Relaxed structures: P4/mbm Mo3B2(201) on F-43m BAs(110)

1 cell of Mo3B2(201) on 3 of BAs(110), with [010] along [1-1-2]; the film is strained by −2.6% and −4.8% in the plane and +2.3% along its normal. The learned potential PET-MAD placed the film on the substrate, for up to three pairs of terminations. DFT then relaxed up to 6 Å on each side of the interface, with the rest of the substrate held and the rest of the film rigid, and the same atoms of each slab alone.

The interface (42 As, 66 B and 36 Mo atoms), relaxed in r2SCAN+rVV10:
144
Lattice="3.3803 4.7805 0 -6.7606 4.7805 0 0 0 50.4" pbc="T T F"
As -0.003 1.116 7.314
As -3.384 5.897 7.314
As -0.003 5.897 7.314
B -1.693 2.119 7.841
B -5.073 6.899 7.841
B -1.693 6.899 7.841
B -3.381 4.776 9.14
B -0.001 4.776 9.14
B -3.381 9.556 9.14
As -5.071 3.611 9.155
As -1.69 3.611 9.155
As 1.69 3.611 9.155
As 0.003 1.188 10.841
As -3.378 5.969 10.841
As 0.003 5.969 10.841
B -1.688 2.383 10.858
B -5.068 7.164 10.858
B -1.688 7.164 10.858
B 0 0 12.533
As -5.07 3.585 12.533
As -1.69 3.585 12.533
As 1.69 3.585 12.533
B -3.38 4.78 12.533
B 0 4.78 12.533
As 0 1.195 14.224
B -1.69 2.39 14.224
B 1.69 2.39 14.224
As -3.38 5.976 14.224
As 0 5.976 14.224
B -1.69 7.171 14.224
B 0 0 15.914
As -5.07 3.585 15.914
As -1.69 3.585 15.914
As 1.69 3.585 15.914
B -3.38 4.78 15.914
B 0 4.78 15.914
As 0 1.195 17.604
B -1.69 2.39 17.604
B 1.69 2.39 17.604
As -3.38 5.976 17.604
As 0 5.976 17.604
B -1.69 7.171 17.604
B 0 0 19.294
As -5.07 3.585 19.294
As -1.69 3.585 19.294
As 1.69 3.585 19.294
B -3.38 4.78 19.294
B 0 4.78 19.294
As 0 1.195 20.984
B -1.69 2.39 20.984
B 1.69 2.39 20.984
As -3.38 5.976 20.984
As 0 5.976 20.984
B -1.69 7.171 20.984
B 0 0 22.674
As -5.07 3.585 22.674
As -1.69 3.585 22.674
As 1.69 3.585 22.674
B -3.38 4.78 22.674
B 0 4.78 22.674
As 0 1.195 24.364
B -1.69 2.39 24.364
B 1.69 2.39 24.364
As -3.38 5.976 24.364
As 0 5.976 24.364
B -1.69 7.171 24.364
As -1.691 3.597 26.031
As 1.704 3.582 26.026
B -3.375 9.554 26.028
As -5.073 3.588 26.052
B -3.378 4.783 26.093
B 0 4.782 26.066
As 0.014 1.211 27.688
B -1.681 2.361 27.668
As -0.015 6.023 27.745
B -5.053 7.123 27.681
B -1.712 7.186 27.735
As -3.364 5.944 27.858
As 1.653 3.704 29.158
B -0.04 0.039 29.292
As -1.624 3.54 29.294
B -0.07 4.894 29.454
As -1.727 8.352 29.479
B -3.313 4.787 29.687
B -0.31 5.695 31.069
B -4.625 6.753 31.284
Mo -3.615 8.867 31.307
Mo 0.6 3.611 31.435
Mo -2.379 6.579 31.399
Mo -1.972 4.01 31.702
B 0.668 1.404 31.991
Mo -4.426 4.628 32.008
B -0.273 7.193 32.017
Mo -1.622 1.419 32.064
B 1.511 4.383 33.346
B -2.833 5.436 33.421
Mo -0.566 5.342 33.507
Mo -4.432 7.052 33.552
Mo -1.877 7.552 33.84
Mo -0.184 2.757 33.867
Mo -6.595 4.948 34.138
Mo -2.726 3.3 34.182
B -4.325 4.905 34.345
B 1.512 5.943 34.337
B -1.06 4.179 35.577
B -3.498 7.909 35.581
Mo 1.222 4.115 35.719
Mo -2.668 5.767 35.738
Mo -5.186 6.305 36.067
Mo -0.114 6.3 36.069
Mo -0.937 2.059 36.419
Mo -4.835 3.715 36.42
B -2.543 3.633 36.569
B 3.283 4.703 36.569
B 0.708 2.939 37.795
B -1.74 6.651 37.797
Mo -0.897 4.514 37.947
Mo -3.763 7.637 37.947
Mo -3.408 5.047 38.28
Mo 1.66 5.047 38.28
Mo -3.064 2.455 38.626
Mo -5.919 5.588 38.627
B -0.769 2.389 38.785
B -1.715 8.225 38.785
B 0.035 5.394 40.019
B -4.278 6.463 40.02
Mo 0.879 3.267 40.167
Mo -1.992 6.379 40.165
Mo -1.643 3.796 40.53
Mo -3.333 8.579 40.53
Mo -1.263 1.213 40.799
Mo -4.149 4.301 40.796
B -5.753 5.924 40.969
B 0.053 6.963 40.966
Mo -0.165 5.168 42.3
Mo -4.131 6.728 42.303
B 1.826 4.116 42.48
B -2.477 5.199 42.478
Mo 0.097 2.549 42.704
Mo -1.575 7.354 42.7
Mo -2.421 2.968 42.885
Mo -6.189 4.803 42.884
B -3.965 4.609 43.147
B 1.89 5.717 43.147

The strained slab of P4/mbm Mo3B2(201) alone (24 B and 36 Mo atoms), relaxed in r2SCAN+rVV10:
60
Lattice="3.3803 4.7805 0 -6.7606 4.7805 0 0 0 25.6" pbc="T T F"
B -0.324 5.658 6.815
B -4.627 6.744 6.815
Mo 0.605 3.626 7.093
Mo -2.402 6.545 7.093
Mo -1.918 4.016 7.215
Mo -3.61 8.794 7.215
B 0.644 1.385 7.406
B -0.275 7.256 7.405
Mo -1.637 1.43 7.644
Mo -4.459 4.61 7.644
B 1.514 4.399 9.006
B -2.827 5.431 9.006
Mo -0.565 5.346 9.183
Mo -4.413 7.075 9.183
Mo -0.159 2.77 9.447
Mo -1.848 7.551 9.448
Mo -2.698 3.328 9.8
Mo -6.601 4.978 9.8
B -4.311 4.912 9.949
B 1.508 5.971 9.949
B -1.047 4.184 11.188
B -3.478 7.916 11.188
Mo 1.236 4.119 11.364
Mo -2.656 5.786 11.365
Mo -5.168 6.311 11.694
Mo -0.097 6.312 11.694
Mo -0.919 2.067 12.038
Mo -4.817 3.722 12.04
B -2.525 3.64 12.189
B 3.301 4.71 12.189
B 0.726 2.947 13.415
B -1.722 6.659 13.417
Mo -0.878 4.521 13.566
Mo -3.745 7.645 13.567
Mo -3.39 5.054 13.9
Mo 1.678 5.054 13.9
Mo -3.046 2.462 14.245
Mo -5.901 5.595 14.246
B -0.751 2.396 14.404
B -1.697 8.232 14.404
B 0.053 5.401 15.638
B -4.26 6.471 15.64
Mo 0.897 3.275 15.787
Mo -1.974 6.386 15.785
Mo -1.625 3.803 16.15
Mo -3.315 8.587 16.15
Mo -1.245 1.221 16.418
Mo -4.131 4.309 16.416
B -5.735 5.931 16.589
B 0.071 6.971 16.586
Mo -0.147 5.175 17.92
Mo -4.113 6.736 17.922
B 1.845 4.124 18.099
B -2.459 5.206 18.098
Mo 0.115 2.556 18.324
Mo -1.557 7.362 18.319
Mo -2.402 2.976 18.505
Mo -6.171 4.81 18.504
B -3.946 4.616 18.767
B 1.908 5.725 18.767
